Relaxed structures: Ti3Si on amorphous HfO2

The learned potential PET-MAD made the oxide and the electrode by melting and quenching. DFT then relaxed the atoms toward forces of 0.1 eV/Å.

A periodic stack of oxide and electrode (Hf42O84Si18Ti54), relaxed in r2SCAN:
198
Lattice="10.5 0 0 0 10.5 0 0 0 25.5029" pbc="T T T"
Hf 0.94 1.315 0.293
O 7.87 5.157 0.448
Hf 7.91 0.906 0.495
Hf 2.357 4.412 0.477
O 0.373 5.073 0.601
Hf 0.071 8.414 0.826
O 9.144 9.737 1.145
O 1.442 9.95 1.077
O 6.53 2.235 1.16
O 9.63 1.805 1.282
O 1.85 2.617 1.541
O 6.817 7.331 1.556
O 5.841 4.581 1.848
O 6.779 10.257 1.778
O 3.988 9.547 1.895
O 9.422 7.196 1.962
O 2.491 5.206 2.189
O 1.395 7.684 2.275
Hf 7.477 5.677 2.49
O 4.316 1.673 2.643
Hf 7.995 8.738 2.612
O 9.273 4.702 2.821
Hf 0.582 5.811 2.754
Hf 9.77 2.766 3.04
Hf 2.292 9.343 3.021
Hf 5.858 2.997 3.138
Hf 5.315 10.426 3.279
O 1.539 0.645 3.465
Hf 2.638 2.484 3.534
O 7.893 2.617 3.5
O 0.951 3.709 3.818
O 6.367 8.914 3.957
O 7.867 6.989 4.104
O 4.185 3.646 4.178
O 8.893 9.53 4.243
O 6.506 4.79 4.329
O 6.177 1.297 4.531
O 3.807 9.768 4.465
O 0.3 6.242 4.683
O 9.964 1.685 4.851
O 1.554 8.839 4.943
O 4.024 6.882 5.295
Hf 0.851 0.289 5.523
Hf 7.951 1.828 5.514
O 2.18 1.952 5.53
Hf 4.554 5.049 5.623
Hf 7.969 5.555 5.62
Hf 7.544 8.752 5.585
O 8.945 3.798 5.743
Hf 0.651 3.492 6.003
O 2.673 4.507 6.167
Hf 0.416 7.472 6.225
Hf 3.649 8.609 6.153
O 8.858 7.441 6.497
O 7.883 0.044 6.639
O 5.69 8.839 6.599
O 10.463 9.493 6.833
O 4.734 1.641 6.952
O 2.082 8.004 7.365
Ti 2.865 1.602 7.516
Ti 5.517 0.033 7.636
Ti 8.523 3.801 7.837
Si 6.348 5.346 7.777
Ti 2.524 4.366 8.038
Si 0.191 5.213 7.985
Ti 5.851 2.78 8.085
Ti 8.975 9.321 8.184
Ti 8.026 1.256 8.349
Ti 1.312 9.797 8.383
Ti 8.604 6.614 8.454
Ti 6.047 7.887 8.582
Ti 0.367 2.228 8.709
Ti 2.029 6.869 8.93
Ti 4.073 9.345 9.749
Ti 4.568 4.303 9.832
Si 2.497 2.837 10.023
Si 4.527 1.435 10.084
Si 8.91 2.72 10.21
Ti 6.958 5.349 10.339
Si 4.244 6.795 10.267
Si 8.02 8.31 10.322
Ti 6.669 10.482 10.274
Ti 10.243 5.235 10.437
Ti 0.144 8.21 10.396
Ti 9.678 0.222 10.505
Ti 2.013 0.458 11.025
Ti 6.54 2.661 11.245
Ti 2.26 5.24 11.376
Ti 0.608 2.82 11.618
Ti 5.859 8.099 11.721
Ti 2.658 8.177 11.822
Si 8.656 4.066 12.06
Ti 3.849 2.679 12.236
Ti 8.451 6.626 12.233
Ti 4.509 10.46 12.301
Ti 4.745 5.473 12.556
Si 0.467 6.927 12.567
Ti 7.957 9.486 12.712
Ti 9.042 1.607 12.931
Ti 0.335 9.54 13.133
Ti 0.018 4.636 13.611
Si 2.573 4.168 13.79
Si 4.276 7.813 13.808
Ti 1.39 1.721 13.962
Ti 6.745 1.459 14.084
Ti 7.242 4.326 14.051
Ti 6.543 6.919 14.296
Ti 2.104 6.673 14.553
Ti 2.868 9.759 14.573
Ti 9.242 7.339 14.817
Ti 5.823 9.718 14.775
Ti 4.07 1.958 14.993
Ti 8.879 10.258 15.151
Ti 4.645 4.843 15.326
Ti 8.924 2.584 15.641
Si 9.294 5.005 15.708
Si 0.75 8.677 15.683
Ti 1.468 3.782 16.013
Si 6.339 3.078 16.241
Si 7.343 8.344 16.386
Ti 1.471 0.628 16.5
Ti 4.787 7.658 16.544
Si 4.158 0.005 16.736
Ti 7.076 5.657 16.705
Si 2.86 5.795 16.895
Ti 6.851 0.7 17.134
Ti 0.396 6.33 17.154
Si 9.577 1.037 17.42
Ti 4.098 2.506 17.604
Ti 2.363 8.329 17.713
Ti 9.698 9.123 17.677
O 4.553 7.848 18.492
O 7.058 5.488 18.646
O 2.626 2.045 18.807
O 10.486 5.855 18.938
Hf 7.051 3.434 19.018
Hf 6.635 7.508 19.073
O 7.067 1.255 19.213
O 8.554 8.289 19.256
O 4.933 2.919 19.433
O 8.982 3.426 19.365
Hf 1.58 0.405 19.729
O 2.057 8.014 19.681
O 10.336 9.788 19.826
Hf 0.013 7.653 19.942
O 6.171 9.375 19.928
O 3.509 10.127 19.943
Hf 5.213 0.768 20.129
Hf 8.277 10.263 20.302
Hf 10.038 4.522 20.513
Hf 3.966 8.166 20.508
O 1.03 2.264 20.623
Hf 2.998 3.204 20.557
O 5.543 6.609 20.607
O 1.604 4.782 20.733
O 9.244 6.3 21.095
O 7.037 3.8 21.2
O 4.022 1.73 21.548
O 6.6 0.676 21.718
O 9.172 1.072 21.672
O 1.573 0.172 21.852
O 4.117 4.583 21.867
O 0.375 8.156 21.928
O 8.121 8.914 21.881
Hf 5.961 5.251 22.099
O 3.003 7.053 22.093
O 4.621 9.007 22.299
O 9.53 3.439 22.432
Hf 0.446 1.861 22.565
Hf 2.109 5.293 22.644
Hf 7.714 2.237 22.658
O 2.254 3.14 22.75
Hf 9.205 7.388 22.881
O 6.162 7.218 22.977
Hf 6.521 9.479 23.119
O 0.255 5.59 23.259
Hf 1.273 9.311 23.25
O 5.901 3.11 23.418
Hf 4.044 2.187 23.571
O 8.171 5.753 23.604
Hf 4.197 7.31 23.748
O 0.212 0.325 24.07
O 7.646 0.524 24.084
O 5.093 0.52 24.168
O 8.001 8.361 24.334
O 0.086 8.022 24.418
O 2.816 8.712 24.431
O 5.455 5.574 24.473
O 2.846 5.812 24.494
O 0.519 2.895 24.559
O 8.123 2.946 24.63
Hf 9.59 4.464 24.552
O 2.715 1.028 24.755
Hf 6.949 6.873 25.038
O 5.356 8.52 24.973
O 4.082 3.374 25.284
Hf 6.21 3.797 25.409
Hf 3.944 10.002 25.438

A periodic stack of oxide and electrode (Hf42O84Si18Ti54), relaxed in r2SCAN:
198
Lattice="10.5 0 0 0 10.5 0 0 0 25.5223" pbc="T T T"
O 7.218 1.055 0.027
O 9.911 0.179 0.104
O 3.685 3.927 0.105
Hf 3.046 1.941 0.286
O 8.743 3.457 0.506
O 1.871 5.94 0.494
Hf 5.674 10.384 0.611
Hf 6.756 2.927 0.678
Hf 6.131 7.028 0.683
O 1.572 8.553 0.808
O 4.496 8.69 0.907
O 7.167 8.87 1.03
O 4.318 6.254 1.134
O 10.056 5.471 1.284
O 9.682 8.32 1.327
O 4.941 1.834 1.374
O 2.372 0.566 1.674
Hf 0.115 3.555 1.655
Hf 0.346 10.07 1.777
O 7.612 6.238 1.869
O 2.163 3.171 2.045
Hf 0.71 6.962 2.024
O 10.423 1.63 2.198
O 5.735 4.074 2.268
Hf 3.755 4.638 2.271
O 7.417 2.266 2.632
O 5.714 10.386 2.654
Hf 8.155 8.263 2.845
O 8.991 10.184 2.926
O 2.455 7.812 3.016
Hf 4.226 9.013 3.125
O 5.908 7.852 3.221
Hf 7.444 4.612 3.393
Hf 2.252 1.507 3.489
Hf 5.575 1.798 3.529
O 9.33 3.76 3.452
O 1.366 5.439 3.512
O 9.836 7.322 3.616
Hf 9.038 1.536 3.75
O 3.809 2.951 3.892
O 1.083 10.286 3.852
O 4.089 5.616 3.974
O 3.888 0.38 4.232
O 0.749 2.347 4.5
O 7.549 6.146 4.569
O 6.263 3.597 4.762
Hf 2.552 6.861 4.818
O 7.909 8.633 4.863
O 6.976 1.124 4.956
O 4.027 8.223 5.005
Hf 0.754 4.194 5.19
Hf 6.032 7.465 5.301
O 9.435 0.727 5.628
Hf 4.376 4.16 5.683
Hf 9.201 7.113 5.681
O 0.871 7.797 5.765
Hf 0.531 9.898 5.847
O 2.481 5.105 5.9
O 9.8 5.218 5.946
O 5.878 9.271 6.215
O 5.17 5.938 6.283
O 4.567 2.12 6.371
Hf 7.693 10.173 6.394
Hf 4.335 0.05 6.502
Ti 6.543 2.469 6.572
O 2.355 10.204 6.577
O 7.457 6.991 6.996
O 9.428 8.839 7.018
Ti 9.663 1.712 7.46
Si 1.416 2.889 7.687
Ti 6.32 5.449 7.788
Ti 0.756 7.673 7.884
Ti 10.146 5.015 7.986
Ti 2.245 5.362 7.962
Si 8.069 3.567 8.195
Ti 1.78 0.401 8.392
Ti 4.06 2.402 8.454
Ti 8.362 7.285 8.725
Ti 7.098 1.098 8.809
Ti 9.534 9.898 8.813
Si 4.611 10.345 9.162
Ti 3.381 7.837 9.549
Ti 3.967 5.019 9.711
Ti 6.187 3.545 9.901
Ti 9.451 2.632 10.052
Si 1.18 8.962 10.107
Ti 1.563 3.374 10.164
Si 6.196 6.285 10.216
Ti 0.77 6.253 10.255
Ti 6.654 9.022 10.319
Si 8.345 0.38 10.923
Ti 8.491 5.158 10.873
Ti 2.991 0.334 11.102
Ti 0.474 0.701 11.062
Si 3.875 2.939 11.125
Ti 5.654 1.081 11.274
Ti 9.388 8.549 11.416
Si 4.318 6.849 11.703
Ti 7.724 2.716 12.091
Ti 2.389 5.124 12.193
Ti 5.575 4.577 12.367
Ti 1.949 7.971 12.408
Ti 4.63 9.28 12.622
Si 10.179 6.366 12.68
Ti 6.854 7.304 12.667
Ti 1.975 2.353 12.83
Ti 10.176 3.734 12.755
Ti 7.26 9.982 12.976
Ti 9.707 0.816 13.192
Ti 2.068 10.454 13.707
Ti 8.032 5.146 14.026
Ti 4.079 6.182 14.121
Ti 4.669 1.189 14.197
Ti 8.952 8.083 14.424
Si 5.691 3.818 14.825
Ti 0.934 5.492 14.769
Ti 7.996 2.304 14.874
Si 0.512 2.307 15.084
Ti 3.03 3.479 15.084
Ti 1.17 8.522 15.159
Ti 3.96 8.937 15.231
Ti 6.74 9.782 15.416
Ti 6.231 6.959 15.633
Ti 9.552 0.096 15.654
Si 9.635 4.134 16.039
Si 8.596 6.344 16.3
Si 2.742 6.514 16.267
Ti 2.233 0.871 16.504
Si 4.646 4.932 16.724
Ti 4.885 2.288 16.913
Ti 7.208 4.254 16.956
Si 7.387 1.091 17.146
Ti 0.45 7.138 17.248
Ti 1.501 4.294 17.328
Ti 8.499 8.727 17.342
Si 2.617 8.687 17.46
Ti 9.93 1.952 17.56
Si 0.513 9.797 17.575
Ti 5.06 10.048 17.567
O 3.681 1.119 18.392
O 0.262 5.708 18.59
O 7.607 4.451 18.842
Hf 8.68 6.183 19.1
O 7.819 8.028 19.109
Hf 1.814 1.998 19.172
O 5.607 9.819 19.45
O 2.171 4.012 19.504
O 10.363 1.847 19.674
O 5 2.964 20.212
Hf 4.644 0.881 20.291
Hf 1.376 5.928 20.296
Hf 6.649 4.123 20.558
Hf 7.188 9.177 20.598
O 9.226 9.864 20.618
O 3.373 6.002 20.833
O 7.252 5.995 20.832
O 9.857 6.024 20.888
O 2.802 1.816 21.062
Hf 9.207 1.296 21.233
O 3.435 9.692 21.167
O 7.1 0.697 21.283
O 8.223 3.205 21.282
Hf 3.423 3.9 21.296
O 1.45 7.725 21.373
O 5.611 8.03 21.645
Hf 3.567 7.783 21.897
O 1.32 4.69 21.984
Hf 10.328 8.794 22.007
O 5.298 4.723 22.122
O 8.224 8.219 22.173
O 4.875 1.015 22.333
Hf 9.631 4.532 22.259
O 0.64 0.141 22.373
O 10.224 2.631 22.624
Hf 6.917 6.845 22.737
Hf 3.111 0.244 22.919
O 8.695 0.586 23.327
O 3.25 3.527 23.28
O 7.978 5.115 23.278
Hf 6.597 0.981 23.406
O 2.995 6.266 23.689
O 3.183 8.829 23.65
O 10.121 8.53 23.908
Hf 0.059 1.317 24.082
Hf 4.983 4.598 24.109
O 10.323 5.213 24.077
O 6.103 2.866 24.172
Hf 1.798 4.749 24.233
O 5.41 6.708 24.205
O 6.551 9.622 24.157
O 1.958 0.901 24.43
O 4.354 0.678 24.74
O 7.854 7.231 24.763
Hf 8.552 9.247 24.896
O 0.955 2.999 25.286
Hf 8.653 5.423 25.308
Hf 3.041 7.572 25.389
O 6.565 4.928 25.511

A periodic stack of oxide and electrode (Hf42O84Si18Ti54), relaxed in r2SCAN:
198
Lattice="10.5 0 0 0 10.5 0 0 0 25.4281" pbc="T T T"
O 5.366 3.564 0.013
O 7.038 8.712 0.025
O 4.488 9.284 0.111
Hf 1.048 0.066 0.275
O 9.468 0.733 0.519
O 9.338 7.738 0.471
Hf 7.781 3.58 0.608
Hf 4.677 5.52 0.595
O 6.966 5.379 0.729
O 3.062 6.967 0.675
Hf 0.774 7.265 1.05
O 5.529 1.172 1.135
Hf 3.755 2.602 1.079
Hf 7.488 7.262 1.412
O 9.801 3.33 1.636
O 1.828 3.172 1.704
O 5.393 7.101 1.75
O 2.052 9.136 1.794
Hf 4.028 8.587 2
O 4.178 4.467 2.168
O 0.771 0.6 2.296
O 7.533 2.692 2.418
Hf 9.357 1.255 2.479
O 0.473 5.79 2.457
O 10.417 8.208 2.785
O 7.705 0.229 2.988
O 4.042 2.124 3.025
Hf 5.93 1.363 3.136
O 7.305 8.165 3.132
O 7.826 5.7 3.241
O 4.865 9.981 3.192
Hf 0.736 3.911 3.328
Hf 1.191 9.588 3.672
O 3.193 8.23 3.957
O 9.681 2.473 4.135
Hf 3.919 3.969 4.123
Hf 8.02 3.886 4.237
O 2.233 5.243 4.249
Hf 9.999 6.765 4.165
O 6.003 3.205 4.319
O 9.854 10.408 4.389
O 2.021 2.846 4.499
O 9.889 4.831 4.674
Hf 6.661 6.652 4.701
Hf 7.732 9.511 4.661
O 4.72 5.89 4.806
O 2.446 0.08 4.967
O 6.167 0.557 5.105
O 8.552 7.656 5.192
O 0.923 7.788 5.226
Hf 4.375 9.66 5.268
Hf 2.893 6.774 5.358
O 6.044 8.458 5.401
O 7.36 5.168 5.848
Hf 9.449 1.359 5.988
O 7.881 2.648 5.953
O 4.112 3.163 5.988
Hf 2.527 1.829 6.116
Hf 5.844 2.244 6.474
O 8.435 10.207 6.545
O 3.583 8.263 6.625
O 4.229 0.694 6.702
O 0.702 1.476 6.828
Ti 0.47 7.856 7.232
Ti 8.402 4.096 7.419
Ti 8.812 9.275 8.246
Ti 0.891 5.383 8.298
Si 9.064 6.641 8.385
Ti 2.797 7.743 8.387
Ti 0.371 2.463 8.529
Ti 6.626 5.691 8.529
Ti 4.188 0.874 8.659
Si 2.913 3.2 8.904
Si 8.321 2.064 9.032
Si 1.008 9.62 9.142
Ti 5.825 3.014 9.286
Si 4.044 5.364 9.537
Ti 5.236 7.925 9.599
Ti 6.693 0.138 9.936
Ti 8.826 4.792 10.136
Ti 0.128 7.285 10.303
Ti 7.619 7.855 10.406
Ti 3.422 9.539 10.437
Ti 9.506 0.217 10.515
Ti 1.925 1.379 10.577
Ti 1.449 4.47 10.714
Si 4.69 1.232 11.107
Si 10.086 2.607 11.055
Ti 6.126 5.615 11.318
Ti 7.351 2.688 11.386
Ti 3.233 6.73 11.633
Ti 3.993 3.687 11.76
Ti 1.421 9.127 11.889
Ti 5.162 9.169 12.235
Si 8.566 6.473 12.351
Si 7.397 0.181 12.469
Ti 9.192 8.961 12.637
Si 1.762 2.87 12.742
Si 0.381 0.735 12.752
Ti 10.06 4.436 12.795
Ti 3.07 0.639 13.007
Ti 0.622 7.051 13.231
Ti 5.797 1.966 13.345
Ti 8.807 2.127 13.62
Ti 6.466 7.482 13.674
Ti 7.161 4.576 13.838
Ti 2.183 5.072 13.938
Ti 4.674 5.564 13.977
Ti 3.051 8.254 14.081
Ti 0.551 9.375 14.637
Ti 3.642 2.827 14.828
Ti 0.82 2.189 15.031
Ti 8.9 7.328 14.953
Ti 5.091 10.183 15.038
Ti 8.263 10.396 15.098
Ti 9.593 4.479 15.36
Si 2.58 0.315 15.493
Ti 6.513 2.603 15.852
Si 4.634 7.488 15.954
Si 6.822 8.528 15.983
Si 9.097 2.136 16.328
Si 1.686 4.369 16.285
Ti 0.95 6.95 16.258
Ti 6.761 6.001 16.399
Ti 4.273 4.781 16.757
Ti 0.499 0.055 17.089
Si 6.673 0.272 17.192
Ti 4.254 1.208 17.209
Ti 2.856 8.958 17.232
Si 9.212 5.98 17.253
Ti 8.626 8.733 17.618
Ti 7.68 3.879 17.936
Ti 10.497 3.679 18.085
O 1.883 7.493 18.114
Ti 5.44 8.717 18.268
Ti 8.933 0.981 18.602
O 3.753 5.051 18.638
O 3.939 1.937 18.939
O 0.326 0.527 19.079
Hf 1.814 5.635 19.101
O 1.366 2.883 19.345
Hf 0.445 8.787 19.347
O 9.2 3.076 19.506
O 8.686 8.077 19.518
O 6.438 3.569 19.577
Hf 5.431 5.586 19.575
Hf 2.242 1.081 19.737
O 4.701 7.578 19.736
Hf 5.615 1.291 19.941
Hf 9.107 6.114 19.855
O 7.787 1.058 20.21
O 0.471 6.893 20.227
O 5.899 9.744 20.266
O 2.054 9.268 20.635
O 7.166 6.014 20.709
Hf 8.01 9.548 20.723
O 2.084 4.805 20.974
O 3.928 0.657 21.126
Hf 7.809 3.254 21.116
Hf 4.094 9.064 21.094
Hf 0.495 3.422 21.15
O 10.004 9.474 21.226
O 9.392 4.828 21.538
O 4.694 5.467 21.542
O 1.581 1.684 21.656
O 6.231 2.09 21.738
O 9.343 2.284 22.149
O 7.521 8.22 22.198
Hf 6.311 6.497 22.545
Hf 0.935 8.775 22.543
O 4.94 8.232 22.7
O 6.95 4.325 22.786
Hf 2.969 5.103 22.751
O 2.338 7.09 22.794
O 3.757 3.138 22.894
O 0.97 4.278 23.134
O 10.104 7.383 23.091
O 2.784 9.74 23.067
Hf 2.888 1.291 23.187
Hf 5.681 2.918 23.469
Hf 9.643 5.468 23.51
O 7.748 10.404 23.609
O 4.903 0.972 23.758
O 10.265 10.009 23.826
Hf 9.198 1.38 23.92
O 7.877 6.46 23.919
Hf 8.563 8.524 24.005
O 4.64 6.153 24.051
Hf 3.469 8.026 24.254
O 0.792 1.819 24.395
O 9.262 3.688 24.607
O 7.294 2.06 24.706
O 1.462 8.619 24.878
Hf 6.106 0.049 25.02
O 2.881 4.262 25.111
O 0.382 5.701 25.194
O 2.816 1.084 25.417
Hf 0.889 3.726 25.383

A periodic stack of oxide and electrode (Hf42O84Si18Ti54), relaxed in r2SCAN:
198
Lattice="10.5 0 0 0 10.5 0 0 0 25.1599" pbc="T T T"
Hf 0.528 1.453 0.035
Hf 5.688 1.461 0.093
Hf 8.486 4.455 0.069
Hf 8.817 8.996 0.141
O 2.082 0.163 0.419
Hf 5.789 6.537 0.388
O 7.05 8.302 0.862
O 4.61 10.295 0.858
O 9.953 7.511 0.96
O 2 7.775 1.099
O 7.173 0.632 1.199
O 1.727 5.267 1.213
O 2.224 2.703 1.301
O 7.135 5.344 1.46
O 4.473 7.665 1.537
O 9.653 4.689 1.687
O 4.325 4.974 1.72
O 4.769 2.178 1.798
O 9.513 9.86 1.838
O 10.4 2.02 1.871
Hf 3.063 0.844 2.174
Hf 6.112 9.484 2.435
Hf 8.588 1.234 2.527
Hf 0.858 3.821 2.496
Hf 3.032 6.453 2.469
Hf 0.208 8.34 2.69
O 7.528 3.022 2.813
Hf 5.597 3.697 2.889
O 1.619 9.939 2.934
Hf 8.349 5.236 3.343
O 4.399 10.23 3.395
O 9.167 7.052 3.474
O 1.441 7.003 3.631
O 7.52 10.47 3.654
O 2.373 4.574 3.81
O 2.231 1.796 3.867
O 6.26 5.3 3.902
O 6.045 8.248 3.923
O 9.998 4.095 4.096
O 9.682 1.302 4.384
O 3.809 6.906 4.536
O 4.886 3.007 4.614
O 10.116 9.153 4.568
Hf 1.028 0.136 4.749
Hf 4.405 8.906 5
Hf 2.966 2.971 5.397
O 8.072 5.852 5.439
Hf 2.033 5.967 5.432
Hf 8.239 0.379 5.633
Hf 9.124 7.591 5.574
O 2.542 9.581 5.583
Hf 5.554 6.015 5.719
O 6.164 0.463 5.782
Hf 10.178 2.895 5.786
O 0.327 6.73 6.11
O 1.356 4.053 6.192
O 1.404 1.488 6.31
O 8.099 2.466 6.298
O 3.762 5.005 6.295
O 7.919 9.033 6.393
Hf 5.977 2.349 6.582
O 5.492 7.838 6.581
O 6.324 4.377 6.691
O 3.927 1.891 6.827
Ti 8.33 4.625 6.972
Ti 2.994 0.148 7.213
Ti 5.991 9.656 7.217
Ti 0.365 0.863 8.029
Ti 0.211 6.635 8.09
Ti 1.12 3.78 8.293
Ti 3.483 5.313 8.291
Ti 8.582 9.139 8.313
Ti 8.659 2.013 8.413
Si 8.158 6.57 8.622
Ti 6.051 4.684 8.688
Ti 4.44 2.08 8.89
Ti 5.667 7.497 8.961
Si 0.515 9.034 9.164
Si 4.368 9.903 9.2
Ti 2.7 7.895 9.493
Ti 6.701 0.361 9.687
Ti 9.321 4.516 9.807
Ti 2.147 0.465 9.89
Si 1.566 5.646 10.107
Si 0.277 2.333 10.252
Ti 9.487 0.08 10.573
Si 7.071 5.584 10.738
Ti 9.804 7.16 10.664
Ti 6.623 2.892 10.794
Ti 3.085 3.398 10.767
Si 7.6 8.724 10.775
Ti 4.249 6.173 11.085
Ti 4.49 1.111 11.534
Ti 4.704 9.029 11.594
Ti 1.529 9.196 11.818
Ti 9.042 2.495 12.221
Ti 0.858 4.137 12.172
Ti 1.456 1.444 12.484
Ti 6.494 7.175 12.534
Ti 7.116 0.011 12.623
Ti 8.866 5.329 12.593
Ti 1.369 6.783 12.68
Ti 5.898 4.494 12.846
Si 9.826 0.158 13.072
Ti 9.226 8.225 13.072
Si 3.246 5.227 13.431
Ti 3.682 2.727 13.653
Si 3.168 10.339 13.659
Ti 3.924 7.747 13.843
Ti 7.012 2.406 14.312
Ti 0.891 9.115 14.534
Ti 10.398 2.074 14.722
Si 10.328 6.488 14.761
Ti 7.105 7.992 14.796
Ti 8.12 4.987 15.04
Ti 5.377 10.344 15.011
Ti 1.345 4.353 15.118
Ti 8.354 0.004 15.239
Ti 5.071 5.157 15.322
Ti 2.519 1.371 15.823
Si 4.971 2.44 15.77
Ti 2.441 6.688 15.876
Si 4.978 7.744 16.221
Ti 2.932 9.293 16.272
Si 8.67 2.747 16.385
Si 0.271 0.092 16.499
Ti 9.299 8.099 16.533
Si 7.03 6.406 16.832
Si 6.664 1.192 16.878
Ti 9.664 5.43 17.23
Ti 3.456 3.57 17.302
Ti 6.651 3.872 17.333
Ti 6.905 9.137 17.405
Ti 0.514 2.726 17.599
O 2.352 1.923 17.74
Si 1.62 5.078 17.781
Ti 8.861 0.736 18.189
O 10.227 7.421 18.211
O 2.699 8.624 18.217
Hf 0.782 9.12 18.622
O 4.482 0.232 19.11
Hf 4.492 8.574 19.101
O 4.132 3.203 19.225
O 8.896 5.208 19.153
O 6.726 3.788 19.353
O 6.562 8.343 19.404
O 10.334 2.449 19.473
Hf 6.985 6.298 19.477
Hf 3.011 1.484 19.614
O 4.838 6.455 19.639
O 9.8 10.125 19.707
Hf 6.024 1.605 19.843
O 8.044 1.588 19.839
Hf 0.147 6.254 19.899
Hf 3.559 4.978 20.057
O 1.76 10.478 20.151
Hf 8.533 3.522 20.334
Hf 8.048 9.39 20.526
O 8.784 7.397 20.577
O 1.052 7.975 20.63
Hf 0.066 1.054 21.029
O 1.746 5.263 20.975
O 6.355 10.427 21.024
O 4.025 8.719 21.187
O 4.283 1.529 21.312
O 1.844 2.512 21.31
O 9.78 5.163 21.513
O 7.103 5.432 21.47
O 4.397 4.384 21.753
O 7.081 2.785 21.921
Hf 2.153 9.044 21.897
O 8.932 0.19 21.982
O 9.735 2.667 22.076
Hf 0.84 4.148 22.441
O 7.209 8.273 22.372
Hf 8.526 6.643 22.534
O 1.285 0.286 22.618
Hf 5.547 9.384 22.587
Hf 3.006 1.55 22.82
Hf 6.001 4.343 22.835
Hf 8.262 1.605 23.275
O 3.693 10.156 23.351
O 6.525 0.386 23.708
O 9.681 7.892 23.702
O 1.989 8.064 23.667
O 1.984 5.245 23.807
O 1.583 2.737 23.929
O 9.895 5.325 24.008
O 7.275 5.804 24.026
O 4.979 8.006 24.146
O 4.176 2.494 24.207
O 4.792 5.129 24.415
O 9.505 0.266 24.527
O 6.876 3.072 24.544
O 9.375 2.73 24.664
Hf 0.784 6.773 24.733
Hf 3.103 4.124 25.117
Hf 3.389 8.888 25.111
